Relaxed surfaces of Pd4CuSb (Cmmm)

Miller indices refer to the conventional cell with roughly a = 4.4 Å, b = 10.1 Å, c = 4.3 Å. A slab's termination, or an adsorbate's site, needn't be the most stable one. Unless it was free, the lattice is the bulk crystal's, which may come from another functional.

A (131) slab with H added as an adsorbate (4 Cu, 1 H, 16 Pd and 4 Sb atoms), relaxed in RPBE with the first 12 atoms held:
25
Lattice="6.2453 0 0 1.537 6.8434 0 0 0 21.2535" pbc="T T F"
Pd 3.149 0.608 5.915
Pd 6.256 0.593 5.913
Sb 4.701 2.862 5.879
Cu 1.555 2.86 6.053
Pd 3.093 4.987 6.101
Pd 6.259 5.006 6.152
Cu 4.718 0.348 8.055
Sb 1.575 0.376 8.051
Pd 3.18 2.611 8.147
Pd 6.207 2.617 8.16
Pd 1.582 5.003 8.481
Pd 4.683 5.03 8.515
Pd 3.16 0.525 10.28
Pd 6.281 0.553 10.258
Pd 1.625 2.942 10.595
Pd 4.679 2.935 10.582
Cu 3.126 5.189 10.695
Sb 6.268 5.174 10.703
Pd 1.553 0.457 12.673
Pd 4.801 0.453 12.688
Cu 6.275 2.622 12.686
Sb 3.173 2.578 12.831
Pd 4.687 4.858 12.83
Pd 1.609 4.835 12.871
H 1.6 6.569 13.499

A (131) slab with H added as an adsorbate (4 Cu, 1 H, 16 Pd and 4 Sb atoms), relaxed in RPBE with the first 12 atoms held:
25
Lattice="6.2453 0 0 1.537 6.8434 0 0 0 21.2535" pbc="T T F"
Pd 3.149 0.608 5.915
Pd 6.256 0.593 5.913
Sb 4.701 2.862 5.879
Cu 1.555 2.86 6.053
Pd 3.093 4.987 6.101
Pd 6.259 5.006 6.152
Cu 4.718 0.348 8.055
Sb 1.575 0.376 8.051
Pd 3.18 2.611 8.147
Pd 6.207 2.617 8.16
Pd 1.582 5.003 8.481
Pd 4.683 5.03 8.515
Pd 3.169 0.534 10.27
Pd 6.273 0.561 10.266
Pd 1.637 2.95 10.602
Pd 4.668 2.962 10.605
Cu 3.126 5.219 10.69
Sb 6.278 5.181 10.695
Pd 1.583 0.582 12.651
Pd 4.74 0.588 12.685
Cu 6.272 2.733 12.748
Pd 1.591 4.979 12.843
Pd 4.693 5.003 12.807
Sb 3.154 2.751 12.878
H 6.303 0.995 13.468

A (131) slab with H added as an adsorbate (4 Cu, 1 H, 16 Pd and 4 Sb atoms), relaxed in RPBE with the first 12 atoms held:
25
Lattice="6.2453 0 0 1.537 6.8434 0 0 0 21.2535" pbc="T T F"
Pd 3.149 0.608 5.915
Pd 6.256 0.593 5.913
Sb 4.701 2.862 5.879
Cu 1.555 2.86 6.053
Pd 3.093 4.987 6.101
Pd 6.259 5.006 6.152
Cu 4.718 0.348 8.055
Sb 1.575 0.376 8.051
Pd 3.18 2.611 8.147
Pd 6.207 2.617 8.16
Pd 1.582 5.003 8.481
Pd 4.683 5.03 8.515
Pd 3.182 0.541 10.235
Pd 6.256 0.569 10.237
Pd 1.63 2.935 10.61
Pd 4.677 2.965 10.599
Cu 3.117 5.211 10.677
Sb 6.28 5.185 10.725
Pd 4.789 0.542 12.642
Pd 1.547 0.56 12.598
Cu 6.261 2.724 12.702
Sb 3.175 2.644 12.849
Pd 1.645 4.916 12.9
Pd 4.624 4.957 12.866
H 3.103 5.9 13.556

A (131) slab with CO added as an adsorbate (1 C, 4 Cu, 1 O, 16 Pd and 4 Sb atoms), relaxed in RPBE with the first 12 atoms held:
26
Lattice="6.2453 0 0 1.537 6.8434 0 0 0 21.2535" pbc="T T F"
Pd 3.149 0.608 5.915
Pd 6.256 0.593 5.913
Sb 4.701 2.862 5.879
Cu 1.555 2.86 6.053
Pd 3.093 4.987 6.101
Pd 6.259 5.006 6.152
Cu 4.718 0.348 8.055
Sb 1.575 0.376 8.051
Pd 3.18 2.611 8.147
Pd 6.207 2.617 8.16
Pd 1.582 5.003 8.481
Pd 4.683 5.03 8.515
Pd 3.155 0.521 10.288
Pd 6.272 0.561 10.319
Pd 1.634 2.957 10.562
Pd 4.658 2.953 10.579
Sb 6.27 5.168 10.654
Cu 3.132 5.186 10.78
Cu 6.278 2.364 12.592
Pd 1.593 0.267 12.704
Pd 4.728 0.245 12.801
Sb 3.135 2.447 12.787
Pd 1.499 4.681 12.956
Pd 4.813 4.657 12.963
C 6.311 5.578 14.271
O 6.285 5.595 15.452

A (131) slab (4 Cu, 16 Pd and 4 Sb atoms), relaxed in RPBE with the first 12 atoms held:
24
Lattice="6.2453 0 0 1.537 6.8434 0 0 0 21.2535" pbc="T T F"
Pd 3.149 0.608 5.915
Pd 6.256 0.593 5.913
Sb 4.701 2.862 5.879
Cu 1.555 2.86 6.053
Pd 3.093 4.987 6.101
Pd 6.259 5.006 6.152
Cu 4.718 0.348 8.055
Sb 1.575 0.376 8.051
Pd 3.18 2.611 8.147
Pd 6.207 2.617 8.16
Pd 1.582 5.003 8.481
Pd 4.683 5.03 8.515
Pd 3.169 0.549 10.233
Pd 6.266 0.577 10.272
Pd 1.641 2.961 10.592
Pd 4.67 2.969 10.608
Cu 3.132 5.234 10.699
Sb 6.273 5.205 10.701
Pd 1.594 0.569 12.596
Pd 4.744 0.592 12.655
Cu 6.292 2.712 12.7
Pd 1.591 4.985 12.838
Pd 4.702 4.967 12.843
Sb 3.144 2.719 12.868
